Relaxed structures: TlPbBr3

In TlPbBr3, one Br atom in 18 (2-fold site) was replaced by S, Cl or Se. All runs used one cell of 30 atoms, in which the atoms and the lattice relaxed.

S substituting for Br (2-fold site) in TlPbBr3 (Cmcm), 1 in 18, spin-polarized, relaxed in HSE06:
30
Lattice="6.6288 -7.3391 -0.1647 -6.6288 -7.3391 -0.1647 0 -0.2513 -11.2159" pbc="T T T"
Br -0.074 -5.637 -10.874
Br 4.493 -5.637 -10.874
Br -4.419 -5.634 -10.824
Tl -0.055 -11.203 -8.91
Tl -2.155 -3.863 -8.745
Br -2.303 -8.791 -8.573
Br 2.21 -8.765 -8.609
Br 0.094 -1.452 -8.408
Tl 2.21 -3.316 -7.058
Br -4.419 -5.433 -6.509
Br 0.107 -5.397 -6.531
Br 4.312 -5.397 -6.531
Pb 2.21 -7.559 -5.839
Pb -6.521 -7.479 -5.764
Pb -2.317 -7.479 -5.764
Br -0.034 -9.442 -5.116
Br 4.453 -9.442 -5.116
S -4.419 -9.214 -5.04
Br 0.04 -13.599 -3.179
Tl 2.21 -11.082 -2.981
Br -2.249 -6.26 -3.015
Br 2.21 -6.269 -3.042
Tl -2.226 -11.14 -2.949
Tl 0.017 -3.801 -2.784
Br -4.419 -9.389 -1.011
Br 0.022 -9.381 -0.825
Br 4.397 -9.381 -0.825
Pb -2.237 -7.415 -0.24
Pb 2.21 -7.295 -0.181
Pb 0.027 -0.076 -0.075

S substituting for Br (2-fold site) in TlPbBr3 (Cmcm), 1 in 18, spin-polarized, relaxed in PBEsol:
30
Lattice="6.4755 -7.0915 -0.1647 -6.4755 -7.0915 -0.1647 0 -0.2491 -11.0134" pbc="T T T"
Br -0.033 -5.358 -10.665
Br 4.35 -5.358 -10.665
Br -4.317 -5.339 -10.626
Tl -0.038 -10.894 -8.751
Tl -2.121 -3.803 -8.586
Br 2.158 -8.525 -8.486
Br -2.236 -8.507 -8.416
Br 0.078 -1.415 -8.252
Tl 2.158 -3.246 -6.967
Br -4.317 -5.195 -6.4
Br 0.043 -5.249 -6.424
Br 4.274 -5.249 -6.424
Pb 2.158 -7.358 -5.748
Pb -6.375 -7.24 -5.629
Pb -2.259 -7.24 -5.629
Br -0.046 -9.244 -5.055
Br 4.363 -9.244 -5.055
S -4.317 -8.977 -4.854
Br 0.018 -13.076 -3.119
Br -2.176 -5.985 -2.955
Br 2.158 -6.046 -3.031
Tl -2.218 -10.673 -2.93
Tl 2.158 -10.648 -2.918
Tl 0.059 -3.581 -2.765
Br -4.317 -9.11 -0.939
Br -0.002 -9.118 -0.84
Br 4.319 -9.118 -0.84
Pb -2.17 -7.132 -0.223
Pb 2.158 -7.044 -0.207
Pb 0.011 -0.04 -0.059

S substituting for Br (2-fold site) in TlPbBr3 (Cmcm), 1 in 18, spin-polarized, relaxed in r2SCAN:
30
Lattice="6.5892 -7.1896 -0.0994 -6.5892 -7.1896 -0.0994 0 -0.1475 -11.1664" pbc="T T T"
Br -4.393 -5.332 -10.704
Br -0.026 -5.347 -10.73
Br 4.419 -5.347 -10.73
Tl -0.038 -10.943 -8.709
Tl -2.159 -3.753 -8.61
Br -2.279 -8.522 -8.48
Br 2.196 -8.524 -8.521
Br 0.083 -1.333 -8.38
Tl 2.196 -3.228 -7.113
Br -4.393 -5.218 -6.379
Br 0.08 -5.243 -6.413
Br 4.313 -5.243 -6.413
Pb 2.196 -7.396 -5.743
Pb -6.482 -7.293 -5.658
Pb -2.303 -7.293 -5.658
Br -0.047 -9.302 -5.078
Br 4.44 -9.302 -5.078
S -4.393 -9.05 -4.948
Br 0.021 -13.278 -3.023
Br 2.196 -6.141 -2.969
Tl -2.238 -10.833 -2.899
Tl 2.196 -10.792 -2.892
Br -2.218 -6.089 -2.924
Tl 0.041 -3.644 -2.799
Br -4.393 -9.195 -0.907
Br -0.004 -9.224 -0.768
Br 4.397 -9.224 -0.768
Pb -2.203 -7.226 -0.159
Pb 2.196 -7.138 -0.118
Pb 0.007 -0.036 -0.06

Cl substituting for Br (2-fold site) in TlPbBr3 (Cmcm), 1 in 18, relaxed in HSE06:
30
Lattice="6.6336 -7.2816 -0.0044 -6.6336 -7.2816 -0.0044 0 -0.0068 -11.1984" pbc="T T T"
Pb -2.214 -7.301 -11.197
Pb 0.003 -0.02 -11.193
Br -4.422 -5.293 -10.562
Br 0.017 -5.317 -10.554
Br 4.406 -5.317 -10.554
Tl -0.011 -10.889 -8.408
Br -2.235 -8.453 -8.39
Br 2.211 -8.453 -8.406
Tl -2.2 -3.607 -8.403
Tl 2.211 -3.647 -8.442
Br 0.024 -1.171 -8.386
Br -4.422 -5.263 -6.231
Br 0.008 -5.272 -6.213
Br 4.414 -5.272 -6.213
Pb -6.596 -7.294 -5.587
Pb -2.249 -7.294 -5.587
Pb 2.211 -7.284 -5.603
Br -0.012 -9.285 -4.966
Br 4.434 -9.285 -4.966
Cl -4.422 -9.087 -4.936
Tl -2.227 -10.958 -2.887
Tl 0.016 -3.677 -2.883
Br -0.016 -13.396 -2.798
Tl 2.211 -10.964 -2.791
Br -2.196 -6.114 -2.793
Br 2.211 -6.142 -2.808
Br -4.422 -9.286 -0.656
Br -0.022 -9.308 -0.642
Br 4.444 -9.308 -0.642
Pb 2.211 -7.311 -0.01

Cl substituting for Br (2-fold site) in TlPbBr3 (Cmcm), 1 in 18, relaxed in PBEsol:
30
Lattice="6.4938 -6.9895 -0.0085 -6.4938 -6.9895 -0.0085 0 -0.013 -11.0274" pbc="T T T"
Pb -2.167 -7.016 -11.03
Pb 0.002 -0.027 -11.021
Br -4.329 -5.005 -10.414
Br 0.017 -5.033 -10.406
Br 4.312 -5.033 -10.406
Tl -0.012 -10.525 -8.293
Br -2.188 -8.139 -8.263
Br 2.165 -8.142 -8.286
Tl 2.165 -3.566 -8.311
Tl -2.152 -3.535 -8.284
Br 0.024 -1.149 -8.254
Br -4.329 -4.976 -6.131
Br -0.005 -4.978 -6.115
Br 4.334 -4.978 -6.115
Pb -6.462 -7.005 -5.5
Pb -2.196 -7.005 -5.5
Pb 2.165 -6.99 -5.53
Br 0.001 -8.993 -4.907
Br 4.328 -8.993 -4.907
Cl -4.329 -8.816 -4.833
Br -0.029 -12.834 -2.762
Tl 2.165 -10.469 -2.763
Tl -2.198 -10.441 -2.846
Br 2.165 -5.874 -2.773
Br -2.136 -5.845 -2.753
Tl 0.034 -3.451 -2.838
Br -4.329 -9.006 -0.632
Br -0.026 -9.022 -0.637
Br 4.355 -9.022 -0.637
Pb 2.165 -7.029 -0.023

Cl substituting for Br (2-fold site) in TlPbBr3 (Cmcm), 1 in 18, relaxed in r2SCAN:
30
Lattice="6.598 -7.1106 -0.0031 -6.598 -7.1106 -0.0031 0 -0.0046 -11.1819" pbc="T T T"
Pb -2.2 -7.122 -11.18
Pb 0 -0.011 -11.177
Br -4.399 -5.105 -10.554
Br 0.023 -5.134 -10.547
Br 4.376 -5.134 -10.547
Tl -0.013 -10.677 -8.397
Br -2.218 -8.238 -8.375
Br 2.199 -8.247 -8.395
Tl -2.187 -3.566 -8.394
Tl 2.199 -3.588 -8.402
Br 0.019 -1.127 -8.372
Br -4.399 -5.095 -6.211
Br -0.002 -5.093 -6.191
Br 4.401 -5.093 -6.191
Pb -6.563 -7.13 -5.573
Pb -2.234 -7.13 -5.573
Pb 2.199 -7.112 -5.598
Br -0.001 -9.121 -4.969
Br 4.399 -9.121 -4.969
Cl -4.399 -8.961 -4.939
Tl -2.233 -10.648 -2.88
Tl 0.034 -3.537 -2.877
Br -0.022 -13.087 -2.791
Tl 2.199 -10.667 -2.79
Br -2.177 -5.976 -2.787
Br 2.199 -6.008 -2.804
Br -4.399 -9.119 -0.642
Br -0.029 -9.145 -0.637
Br 4.428 -9.145 -0.637
Pb 2.199 -7.145 -0.012

Se substituting for Br (2-fold site) in TlPbBr3 (Cmcm), 1 in 18, spin-polarized, relaxed in HSE06:
30
Lattice="6.6596 -7.3098 -0.0294 -6.6596 -7.3098 -0.0294 0 -0.0569 -11.1729" pbc="T T T"
Pb -2.24 -7.446 -11.186
Pb 0.02 -0.136 -11.156
Br -0.052 -5.454 -10.556
Br 4.491 -5.454 -10.556
Br -4.44 -5.466 -10.535
Tl 2.22 -3.842 -8.636
Tl -0.012 -10.934 -8.425
Br -2.335 -8.604 -8.39
Br 2.22 -8.485 -8.395
Tl -2.208 -3.624 -8.395
Br 0.115 -1.295 -8.361
Br -4.44 -5.211 -6.218
Br 0.105 -5.145 -6.19
Br 4.334 -5.145 -6.19
Pb 0.027 -14.593 -5.66
Pb -2.247 -7.283 -5.631
Pb 2.22 -7.224 -5.604
Br -0.019 -9.243 -4.976
Br 4.459 -9.243 -4.976
Se -4.44 -9.097 -4.692
Br 0.059 -13.531 -2.86
Tl -2.182 -11.052 -2.942
Tl 2.22 -11.022 -2.914
Tl -0.037 -3.743 -2.913
Br -2.279 -6.221 -2.831
Br 2.22 -6.146 -2.81
Br -4.44 -9.39 -0.763
Br 0.025 -9.379 -0.633
Br 4.415 -9.379 -0.633
Pb 2.22 -7.387 -0.035

Se substituting for Br (2-fold site) in TlPbBr3 (Cmcm), 1 in 18, spin-polarized, relaxed in PBEsol:
30
Lattice="6.4868 -6.8842 0.0706 -6.4868 -6.8842 0.0706 0 0.1029 -11.1067" pbc="T T T"
Pb 2.162 -6.768 -10.998
Br -4.325 -4.755 -10.437
Br -0.004 -4.783 -10.356
Br 4.328 -4.783 -10.356
Br -0.057 -0.97 -8.351
Br -2.105 -7.854 -8.281
Br 2.162 -7.903 -8.241
Tl -2.167 -3.429 -8.212
Tl 2.162 -3.298 -8.193
Tl 0.005 -10.314 -8.141
Br -4.325 -4.89 -6.099
Br -0.029 -4.799 -5.999
Br 4.353 -4.799 -5.999
Pb -2.256 -6.98 -5.476
Pb 2.162 -6.787 -5.468
Pb 0.094 -0.096 -5.547
Se -4.325 -8.983 -5.014
Br 0.025 -8.822 -4.878
Br 4.3 -8.822 -4.878
Tl 0.055 -3.34 -2.862
Tl -2.217 -10.224 -2.791
Br -0.026 -12.675 -2.662
Tl 2.162 -10.29 -2.682
Br -2.137 -5.791 -2.732
Br 2.162 -5.751 -2.671
Br -4.325 -8.851 -0.569
Br 0 -8.843 -0.586
Br 4.325 -8.843 -0.586
Pb -2.152 -6.853 0.032
Pb -0.01 -13.738 0.103

Se substituting for Br (2-fold site) in TlPbBr3 (Cmcm), 1 in 18, spin-polarized, relaxed in r2SCAN:
30
Lattice="6.6223 -7.1138 -0.0236 -6.6223 -7.1138 -0.0236 0 -0.0464 -11.1889" pbc="T T T"
Pb -2.229 -7.232 -11.208
Pb 0.022 -0.118 -11.184
Br -4.415 -5.231 -10.559
Br -0.06 -5.222 -10.595
Br 4.475 -5.222 -10.595
Tl 2.207 -3.746 -8.608
Tl -0.005 -10.688 -8.421
Br -2.306 -8.346 -8.407
Br 2.207 -8.234 -8.402
Tl -2.202 -3.574 -8.397
Br 0.099 -1.232 -8.383
Br -4.415 -5.029 -6.216
Br 0.097 -4.934 -6.175
Br 4.318 -4.934 -6.175
Pb -6.592 -7.107 -5.642
Pb -2.237 -7.107 -5.642
Pb 2.207 -7.029 -5.611
Br -0.003 -9.058 -4.991
Br 4.418 -9.058 -4.991
Se -4.415 -8.94 -4.728
Br 0.065 -13.191 -2.857
Tl -2.161 -10.719 -2.899
Tl 2.207 -10.676 -2.892
Tl -0.046 -3.605 -2.876
Br -2.272 -6.077 -2.833
Br 2.207 -5.995 -2.807
Br -4.415 -9.21 -0.724
Br 0.027 -9.169 -0.631
Br 4.388 -9.169 -0.631
Pb 2.207 -7.168 -0.03
